Relaxed structures from a DFT study of the reaction AlCl3 → AlCl2* + Cl* (dissociative adsorption) on bare Rh(111)

They can include metastable forms and reference structures, such as a clean host or a free molecule. Learned potentials proposed many of the starting structures, and made any amorphous part.

A slab (AlCl3Rh64, net moment 0.6 μB), relaxed in r2SCAN+rVV10 with the first 32 atoms held:
68
Lattice="10.7142 0 0 -5.3571 9.2788 0 0 0 22.5" pbc="T T F"
Rh 0 1.546 6
Rh 2.679 1.546 6
Rh 5.357 1.546 6
Rh 8.036 1.546 6
Rh -1.339 3.866 6
Rh 1.339 3.866 6
Rh 4.018 3.866 6
Rh 6.696 3.866 6
Rh -2.679 6.186 6
Rh 0 6.186 6
Rh 2.679 6.186 6
Rh 5.357 6.186 6
Rh -4.018 8.506 6
Rh -1.339 8.506 6
Rh 1.339 8.506 6
Rh 4.018 8.506 6
Rh 1.339 0.773 8.187
Rh 4.018 0.773 8.187
Rh 6.696 0.773 8.187
Rh 9.375 0.773 8.187
Rh 0 3.093 8.187
Rh 2.679 3.093 8.187
Rh 5.357 3.093 8.187
Rh 8.036 3.093 8.187
Rh -1.339 5.413 8.187
Rh 1.339 5.413 8.187
Rh 4.018 5.413 8.187
Rh 6.696 5.413 8.187
Rh -2.679 7.732 8.187
Rh 0 7.732 8.187
Rh 2.679 7.732 8.187
Rh 5.357 7.732 8.187
Rh 0.002 0.002 10.331
Rh 2.685 0.006 10.339
Rh 5.35 0.006 10.339
Rh 8.033 0.001 10.331
Rh 1.347 2.322 10.339
Rh 6.687 2.322 10.339
Rh 9.374 2.318 10.336
Rh 0.004 4.637 10.333
Rh 2.681 4.631 10.339
Rh 5.355 4.631 10.339
Rh 8.031 4.637 10.333
Rh -1.339 6.964 10.333
Rh 1.341 6.96 10.336
Rh 4.018 6.957 10.331
Rh 6.694 6.96 10.336
Rh 4.018 2.319 10.419
Rh -0.022 1.549 12.486
Rh 8.058 1.549 12.485
Rh -1.339 3.872 12.494
Rh 1.315 3.88 12.483
Rh 6.72 3.88 12.484
Rh -2.673 6.183 12.493
Rh -0.005 6.183 12.493
Rh 2.665 6.205 12.485
Rh 5.37 6.204 12.486
Rh -4.027 8.485 12.486
Rh -1.34 8.478 12.484
Rh 1.348 8.485 12.486
Rh 4.018 8.506 12.491
Rh 2.615 1.51 12.59
Rh 5.42 1.51 12.591
Rh 4.018 3.939 12.59
Al 4.019 2.318 14.528
Cl 2.213 1.277 15.154
Cl 5.825 1.276 15.153
Cl 4.017 4.404 15.151

A slab (AlCl3Rh64, net moment 1 μB), relaxed in r2SCAN+rVV10 with the first 32 atoms held:
68
Lattice="10.7142 0 0 -5.3571 9.2788 0 0 0 22.5" pbc="T T F"
Rh 0 1.546 6
Rh 2.679 1.546 6
Rh 5.357 1.546 6
Rh 8.036 1.546 6
Rh -1.339 3.866 6
Rh 1.339 3.866 6
Rh 4.018 3.866 6
Rh 6.696 3.866 6
Rh -2.679 6.186 6
Rh 0 6.186 6
Rh 2.679 6.186 6
Rh 5.357 6.186 6
Rh -4.018 8.506 6
Rh -1.339 8.506 6
Rh 1.339 8.506 6
Rh 4.018 8.506 6
Rh 1.339 0.773 8.187
Rh 4.018 0.773 8.187
Rh 6.696 0.773 8.187
Rh 9.375 0.773 8.187
Rh 0 3.093 8.187
Rh 2.679 3.093 8.187
Rh 5.357 3.093 8.187
Rh 8.036 3.093 8.187
Rh -1.339 5.413 8.187
Rh 1.339 5.413 8.187
Rh 4.018 5.413 8.187
Rh 6.696 5.413 8.187
Rh -2.679 7.732 8.187
Rh 0 7.732 8.187
Rh 2.679 7.732 8.187
Rh 5.357 7.732 8.187
Rh -0.003 0.009 10.339
Rh 2.679 0.002 10.336
Rh 5.36 0.009 10.339
Rh 1.335 2.32 10.338
Rh 4.022 2.32 10.338
Rh -0.003 4.64 10.342
Rh 2.679 4.639 10.341
Rh 5.36 4.64 10.342
Rh -4.014 6.954 10.335
Rh -1.343 6.954 10.335
Rh 1.336 6.963 10.341
Rh 4.021 6.963 10.341
Rh 2.679 9.272 10.317
Rh -1.343 2.333 10.356
Rh 6.7 2.333 10.356
Rh 8.036 4.625 10.388
Rh 0.009 1.529 12.502
Rh 2.679 1.543 12.495
Rh 5.348 1.529 12.502
Rh 8.036 1.525 12.5
Rh 1.359 3.87 12.488
Rh 3.998 3.87 12.488
Rh -2.678 6.216 12.493
Rh 0.011 6.207 12.488
Rh 2.679 6.196 12.498
Rh 5.347 6.207 12.488
Rh -4.017 8.511 12.494
Rh -1.341 8.511 12.494
Rh 1.343 8.511 12.496
Rh 4.014 8.511 12.496
Rh -1.306 3.88 12.586
Rh 6.664 3.881 12.586
Al 8.032 2.553 14.698
Cl -0.957 3.951 15
Cl 6.312 3.957 15
Cl 8.029 1.085 16.211

A slab (AlCl3Rh64, net moment 1.2 μB), relaxed in r2SCAN+rVV10 with the first 32 atoms held:
68
Lattice="10.7142 0 0 -5.3571 9.2788 0 0 0 22.5" pbc="T T F"
Rh 0 1.546 6
Rh 2.679 1.546 6
Rh 5.357 1.546 6
Rh 8.036 1.546 6
Rh -1.339 3.866 6
Rh 1.339 3.866 6
Rh 4.018 3.866 6
Rh 6.696 3.866 6
Rh -2.679 6.186 6
Rh 0 6.186 6
Rh 2.679 6.186 6
Rh 5.357 6.186 6
Rh -4.018 8.506 6
Rh -1.339 8.506 6
Rh 1.339 8.506 6
Rh 4.018 8.506 6
Rh 1.339 0.773 8.187
Rh 4.018 0.773 8.187
Rh 6.696 0.773 8.187
Rh 9.375 0.773 8.187
Rh 0 3.093 8.187
Rh 2.679 3.093 8.187
Rh 5.357 3.093 8.187
Rh 8.036 3.093 8.187
Rh -1.339 5.413 8.187
Rh 1.339 5.413 8.187
Rh 4.018 5.413 8.187
Rh 6.696 5.413 8.187
Rh -2.679 7.732 8.187
Rh 0 7.732 8.187
Rh 2.679 7.732 8.187
Rh 5.357 7.732 8.187
Rh 8.03 0.001 10.341
Rh 1.343 2.318 10.337
Rh 4.013 2.32 10.331
Rh 6.706 2.33 10.314
Rh 9.37 2.319 10.342
Rh 0.001 4.644 10.342
Rh 8.03 4.644 10.343
Rh 1.338 6.961 10.345
Rh 4.016 6.955 10.34
Rh 6.693 6.957 10.339
Rh -5.357 9.277 10.339
Rh -0.007 9.266 10.334
Rh 2.684 0.002 10.35
Rh 2.685 4.635 10.358
Rh 5.339 4.627 10.37
Rh -1.341 6.978 10.37
Rh 5.389 1.542 12.432
Rh -0.009 1.547 12.495
Rh 2.653 1.55 12.485
Rh 8.038 1.55 12.507
Rh -1.342 3.866 12.499
Rh 1.318 3.873 12.492
Rh 6.71 3.866 12.499
Rh -2.684 6.179 12.497
Rh 0 6.182 12.501
Rh 2.676 6.192 12.497
Rh 5.356 6.19 12.499
Rh -4.037 8.501 12.492
Rh 1.349 8.502 12.502
Rh 4.015 8.506 12.497
Rh 4.019 3.852 12.606
Rh -1.345 8.514 12.605
Al 5.06 1.568 14.77
Cl 3.778 3.4 15.027
Cl -1.546 8.992 15.03
Cl 6.61 1.596 16.193

A slab (AlCl3Rh64, net moment 1 μB), relaxed in r2SCAN+rVV10 with the first 32 atoms held:
68
Lattice="10.7142 0 0 -5.3571 9.2788 0 0 0 22.5" pbc="T T F"
Rh 0 1.546 6
Rh 2.679 1.546 6
Rh 5.357 1.546 6
Rh 8.036 1.546 6
Rh -1.339 3.866 6
Rh 1.339 3.866 6
Rh 4.018 3.866 6
Rh 6.696 3.866 6
Rh -2.679 6.186 6
Rh 0 6.186 6
Rh 2.679 6.186 6
Rh 5.357 6.186 6
Rh -4.018 8.506 6
Rh -1.339 8.506 6
Rh 1.339 8.506 6
Rh 4.018 8.506 6
Rh 1.339 0.773 8.187
Rh 4.018 0.773 8.187
Rh 6.696 0.773 8.187
Rh 9.375 0.773 8.187
Rh 0 3.093 8.187
Rh 2.679 3.093 8.187
Rh 5.357 3.093 8.187
Rh 8.036 3.093 8.187
Rh -1.339 5.413 8.187
Rh 1.339 5.413 8.187
Rh 4.018 5.413 8.187
Rh 6.696 5.413 8.187
Rh -2.679 7.732 8.187
Rh 0 7.732 8.187
Rh 2.679 7.732 8.187
Rh 5.357 7.732 8.187
Rh 0.001 0.003 10.335
Rh 2.682 0.01 10.347
Rh 8.033 0.002 10.338
Rh -1.339 2.318 10.342
Rh 6.695 2.326 10.323
Rh 0.004 4.637 10.339
Rh 5.351 4.632 10.347
Rh 8.03 4.637 10.338
Rh -1.34 6.966 10.339
Rh 1.341 6.96 10.342
Rh 4.016 6.957 10.335
Rh 6.693 6.961 10.34
Rh -0.006 9.277 10.323
Rh 1.348 2.32 10.351
Rh 4.011 2.324 10.393
Rh 2.683 4.632 10.351
Rh 5.381 1.533 12.505
Rh 8.028 1.544 12.5
Rh -0.025 1.55 12.49
Rh -1.345 3.87 12.497
Rh 1.311 3.882 12.49
Rh 6.716 3.864 12.492
Rh -2.675 6.184 12.495
Rh -0.006 6.189 12.497
Rh 2.663 6.205 12.49
Rh 5.368 6.202 12.488
Rh -4.026 8.488 12.488
Rh -1.328 8.49 12.492
Rh 1.337 8.514 12.5
Rh 4.012 8.509 12.493
Rh 2.646 1.526 12.591
Rh 4.02 3.904 12.591
Al 4.442 2.078 14.682
Cl 2.372 1.28 15.002
Cl 4.097 4.269 15.002
Cl 5.728 1.335 16.18

A slab (AlCl3Rh64, net moment 1.6 μB), relaxed in r2SCAN+rVV10 with the first 32 atoms held:
68
Lattice="10.7142 0 0 -5.3571 9.2788 0 0 0 22.5" pbc="T T F"
Rh 0 1.546 6
Rh 2.679 1.546 6
Rh 5.357 1.546 6
Rh 8.036 1.546 6
Rh -1.339 3.866 6
Rh 1.339 3.866 6
Rh 4.018 3.866 6
Rh 6.696 3.866 6
Rh -2.679 6.186 6
Rh 0 6.186 6
Rh 2.679 6.186 6
Rh 5.357 6.186 6
Rh -4.018 8.506 6
Rh -1.339 8.506 6
Rh 1.339 8.506 6
Rh 4.018 8.506 6
Rh 1.339 0.773 8.187
Rh 4.018 0.773 8.187
Rh 6.696 0.773 8.187
Rh 9.375 0.773 8.187
Rh 0 3.093 8.187
Rh 2.679 3.093 8.187
Rh 5.357 3.093 8.187
Rh 8.036 3.093 8.187
Rh -1.339 5.413 8.187
Rh 1.339 5.413 8.187
Rh 4.018 5.413 8.187
Rh 6.696 5.413 8.187
Rh -2.679 7.732 8.187
Rh 0 7.732 8.187
Rh 2.679 7.732 8.187
Rh 5.357 7.732 8.187
Rh -1.332 2.325 10.317
Rh 1.339 2.321 10.341
Rh 4.01 2.344 10.345
Rh 6.696 2.314 10.345
Rh 0 4.639 10.343
Rh 2.68 4.642 10.34
Rh 5.36 4.635 10.342
Rh 8.03 4.631 10.344
Rh -1.336 6.962 10.335
Rh 4.015 6.961 10.338
Rh -2.673 9.278 10.333
Rh 5.349 9.277 10.339
Rh 6.681 6.947 10.365
Rh 1.354 6.958 10.383
Rh 0.013 9.275 10.351
Rh 2.671 9.276 10.355
Rh 0.001 1.545 12.495
Rh 2.674 1.533 12.493
Rh 5.32 1.542 12.501
Rh 8.076 1.555 12.509
Rh 1.311 3.843 12.497
Rh 4.013 3.822 12.525
Rh 6.725 3.847 12.526
Rh -1.337 3.861 12.497
Rh -2.671 6.182 12.495
Rh -0.02 6.174 12.493
Rh 2.65 6.189 12.519
Rh 5.398 6.202 12.528
Rh -4.009 8.511 12.491
Rh -1.356 8.501 12.496
Rh 4.036 8.534 12.498
Rh 1.33 8.496 12.596
Cl 4.022 5.406 14.365
Al 6.694 1.383 14.51
Cl 1.361 8.491 15.062
Cl 6.658 2.598 16.221

A slab (AlCl3Rh64, net moment 1.9 μB), relaxed in r2SCAN+rVV10 with the first 32 atoms held:
68
Lattice="10.7142 0 0 -5.3571 9.2788 0 0 0 22.5" pbc="T T F"
Rh 0 1.546 6
Rh 2.679 1.546 6
Rh 5.357 1.546 6
Rh 8.036 1.546 6
Rh -1.339 3.866 6
Rh 1.339 3.866 6
Rh 4.018 3.866 6
Rh 6.696 3.866 6
Rh -2.679 6.186 6
Rh 0 6.186 6
Rh 2.679 6.186 6
Rh 5.357 6.186 6
Rh -4.018 8.506 6
Rh -1.339 8.506 6
Rh 1.339 8.506 6
Rh 4.018 8.506 6
Rh 1.339 0.773 8.187
Rh 4.018 0.773 8.187
Rh 6.696 0.773 8.187
Rh 9.375 0.773 8.187
Rh 0 3.093 8.187
Rh 2.679 3.093 8.187
Rh 5.357 3.093 8.187
Rh 8.036 3.093 8.187
Rh -1.339 5.413 8.187
Rh 1.339 5.413 8.187
Rh 4.018 5.413 8.187
Rh 6.696 5.413 8.187
Rh -2.679 7.732 8.187
Rh 0 7.732 8.187
Rh 2.679 7.732 8.187
Rh 5.357 7.732 8.187
Rh 2.68 0.001 10.333
Rh 5.361 0.006 10.339
Rh 10.71 0.004 10.338
Rh 1.336 2.323 10.339
Rh 6.704 2.325 10.343
Rh 2.68 4.639 10.339
Rh 5.351 4.642 10.322
Rh -1.341 6.955 10.334
Rh 4.019 6.958 10.339
Rh 2.68 9.269 10.317
Rh -1.343 2.33 10.355
Rh 4.027 2.337 10.373
Rh -2.67 4.63 10.355
Rh -0.003 4.636 10.352
Rh 6.684 6.944 10.366
Rh 1.354 6.951 10.371
Rh 0.011 1.534 12.499
Rh 2.681 1.534 12.496
Rh 5.361 1.536 12.524
Rh 8.043 1.509 12.513
Rh 1.327 3.848 12.488
Rh 4.018 3.83 12.527
Rh 6.694 3.877 12.5
Rh -2.673 6.205 12.497
Rh -0.007 6.204 12.49
Rh 2.644 6.211 12.53
Rh 5.391 6.209 12.527
Rh -4.007 8.516 12.492
Rh -1.337 8.512 12.493
Rh 1.335 8.516 12.495
Rh 4.019 8.538 12.492
Rh -1.324 3.878 12.601
Cl 4.002 5.423 14.366
Al 7.565 2.806 14.517
Cl -1.267 3.888 15.063
Cl 6.492 2.281 16.242

A slab (AlCl3Rh64, net moment 1.8 μB), relaxed in r2SCAN+rVV10 with the first 32 atoms held:
68
Lattice="10.7142 0 0 -5.3571 9.2788 0 0 0 22.5" pbc="T T F"
Rh 0 1.546 6
Rh 2.679 1.546 6
Rh 5.357 1.546 6
Rh 8.036 1.546 6
Rh -1.339 3.866 6
Rh 1.339 3.866 6
Rh 4.018 3.866 6
Rh 6.696 3.866 6
Rh -2.679 6.186 6
Rh 0 6.186 6
Rh 2.679 6.186 6
Rh 5.357 6.186 6
Rh -4.018 8.506 6
Rh -1.339 8.506 6
Rh 1.339 8.506 6
Rh 4.018 8.506 6
Rh 1.339 0.773 8.187
Rh 4.018 0.773 8.187
Rh 6.696 0.773 8.187
Rh 9.375 0.773 8.187
Rh 0 3.093 8.187
Rh 2.679 3.093 8.187
Rh 5.357 3.093 8.187
Rh 8.036 3.093 8.187
Rh -1.339 5.413 8.187
Rh 1.339 5.413 8.187
Rh 4.018 5.413 8.187
Rh 6.696 5.413 8.187
Rh -2.679 7.732 8.187
Rh 0 7.732 8.187
Rh 2.679 7.732 8.187
Rh 5.357 7.732 8.187
Rh 0.001 0.001 10.341
Rh 8.028 -0.001 10.349
Rh 1.347 2.318 10.34
Rh 4.019 2.315 10.335
Rh 6.7 2.314 10.328
Rh 9.373 2.315 10.342
Rh 2.68 4.638 10.336
Rh 8.034 4.638 10.339
Rh -4.015 6.96 10.332
Rh -1.332 6.955 10.324
Rh 1.337 6.965 10.35
Rh 4.015 6.959 10.333
Rh 2.684 0.025 10.36
Rh 0.014 4.634 10.366
Rh 5.343 4.626 10.366
Rh 0.006 9.277 10.375
Rh -0.023 1.53 12.495
Rh 2.674 1.509 12.539
Rh 5.386 1.566 12.529
Rh 8.044 1.562 12.492
Rh -1.353 3.867 12.496
Rh 1.297 3.887 12.521
Rh 4.056 3.885 12.532
Rh 6.704 3.866 12.498
Rh -2.683 6.183 12.496
Rh -0.021 6.176 12.489
Rh 2.691 6.201 12.483
Rh 5.369 6.192 12.491
Rh -4.016 8.491 12.498
Rh -1.372 8.462 12.521
Rh 4.04 8.506 12.488
Rh 1.369 8.487 12.592
Cl 2.632 3.161 14.359
Al 5.055 0.138 14.511
Cl 1.61 8.342 15.019
Cl 4.135 0.602 16.339

A slab (AlCl3Rh64, net moment 1.7 μB), relaxed in r2SCAN+rVV10 with the first 32 atoms held:
68
Lattice="10.7142 0 0 -5.3571 9.2788 0 0 0 22.5" pbc="T T F"
Rh 0 1.546 6
Rh 2.679 1.546 6
Rh 5.357 1.546 6
Rh 8.036 1.546 6
Rh -1.339 3.866 6
Rh 1.339 3.866 6
Rh 4.018 3.866 6
Rh 6.696 3.866 6
Rh -2.679 6.186 6
Rh 0 6.186 6
Rh 2.679 6.186 6
Rh 5.357 6.186 6
Rh -4.018 8.506 6
Rh -1.339 8.506 6
Rh 1.339 8.506 6
Rh 4.018 8.506 6
Rh 1.339 0.773 8.187
Rh 4.018 0.773 8.187
Rh 6.696 0.773 8.187
Rh 9.375 0.773 8.187
Rh 0 3.093 8.187
Rh 2.679 3.093 8.187
Rh 5.357 3.093 8.187
Rh 8.036 3.093 8.187
Rh -1.339 5.413 8.187
Rh 1.339 5.413 8.187
Rh 4.018 5.413 8.187
Rh 6.696 5.413 8.187
Rh -2.679 7.732 8.187
Rh 0 7.732 8.187
Rh 2.679 7.732 8.187
Rh 5.357 7.732 8.187
Rh 5.355 0.006 10.326
Rh -1.337 2.317 10.341
Rh 1.332 2.319 10.323
Rh 6.69 2.318 10.346
Rh 0.001 4.638 10.343
Rh 2.68 4.639 10.336
Rh 5.355 4.642 10.34
Rh 8.033 4.642 10.342
Rh -1.347 6.955 10.321
Rh 4.021 6.959 10.334
Rh 2.681 9.276 10.342
Rh 2.676 0 10.36
Rh 4.022 2.334 10.36
Rh 1.352 6.95 10.365
Rh 6.685 6.963 10.386
Rh -5.348 9.276 10.357
Rh 5.361 1.535 12.514
Rh 8.031 1.547 12.499
Rh -0.008 1.56 12.494
Rh 2.664 1.583 12.505
Rh 4.018 3.826 12.529
Rh 6.724 3.845 12.496
Rh -1.34 3.865 12.499
Rh 1.312 3.852 12.494
Rh -2.658 6.173 12.493
Rh -0.008 6.187 12.495
Rh 2.641 6.207 12.526
Rh 5.388 6.191 12.518
Rh -1.3 8.473 12.511
Rh 1.33 8.513 12.498
Rh 4.004 8.539 12.49
Rh -4.024 8.503 12.603
Cl 4.015 5.412 14.365
Al 3.181 0.289 14.507
Cl -4.056 8.483 15.06
Cl 4.201 0.9 16.237
